Relaxed point defects in AgLiAs2Se2Sr4 (Pmmn)

Each is one defect in a periodic cell, named by the atoms that it adds and removes. Nearby atoms may have rearranged, and its site needn't be the most stable one. Unless it was free, the lattice is the bulk crystal's, which may come from another functional.

One Se vacancy (Ag8As16Li8Se15Sr32), relaxed in HSE06:
79
Lattice="-8.9672 0 7.7551 8.9672 0 7.7551 0 15.5316 0" pbc="T T T"
Se -1.122 0.02 1.936
Li -1.125 3.89 1.898
Se -1.119 7.744 1.937
Ag -1.119 11.641 1.919
Sr -3.362 1.787 3.243
Sr 1.121 1.786 3.221
Sr -3.366 5.985 3.241
Sr 1.121 5.97 3.256
As -3.357 11.656 3.324
As 1.121 11.674 3.322
As -1.123 3.875 4.43
As 3.365 3.875 4.43
Sr -1.115 9.554 4.516
Sr 3.357 9.554 4.516
Sr -1.134 13.742 4.508
Sr 3.376 13.742 4.508
Ag 1.121 3.785 5.83
Ag -3.365 3.891 5.829
Ag 5.607 3.891 5.829
Se -3.357 7.786 5.823
Se 1.121 7.793 5.822
Se 5.599 7.786 5.823
Se -3.356 15.512 5.823
Se 5.598 15.512 5.823
Li -3.362 11.643 5.859
Li 5.604 11.643 5.859
Li 1.121 11.687 5.857
As -5.605 11.644 7.032
As 7.846 11.644 7.032
As -1.119 11.667 7.04
As 3.361 11.667 7.04
Sr -5.606 1.792 7.096
Sr -1.143 1.795 7.111
Sr 3.385 1.795 7.111
Sr 7.848 1.792 7.096
Sr -5.602 5.979 7.098
Sr -1.105 5.968 7.088
Sr 3.346 5.968 7.088
Sr 7.844 5.979 7.098
Sr -7.846 9.549 8.411
Sr -3.366 9.55 8.413
Sr 1.121 9.559 8.409
Sr 5.608 9.55 8.413
Sr -7.846 13.742 8.415
Sr -3.361 13.738 8.412
Sr 1.121 13.734 8.421
Sr 5.603 13.738 8.412
As -7.846 3.875 8.479
As -3.358 3.879 8.473
As 1.121 3.882 8.476
As 5.6 3.879 8.473
Se -5.604 0.02 9.691
Se -1.114 0.018 9.682
Se 3.356 0.018 9.682
Li -5.6 3.89 9.653
Li -1.119 3.895 9.656
Li 3.361 3.895 9.656
Se -5.607 7.744 9.693
Se -1.12 7.746 9.682
Se 3.362 7.746 9.682
Ag -5.607 11.641 9.674
Ag -1.125 11.64 9.683
Ag 3.367 11.64 9.683
Sr -3.363 1.787 10.998
Sr 1.121 1.786 10.997
Sr -3.359 5.985 10.996
Sr 1.121 5.986 10.999
As -3.369 11.656 11.079
As 1.121 11.656 11.076
As -1.119 3.888 12.189
As 3.361 3.888 12.189
Sr -1.124 9.548 12.269
Sr 3.365 9.548 12.269
Sr -1.118 13.745 12.271
Sr 3.36 13.745 12.271
Ag 1.121 3.886 13.59
Se 1.121 7.786 13.579
Li 1.121 11.643 13.612
Se 1.121 15.513 13.579
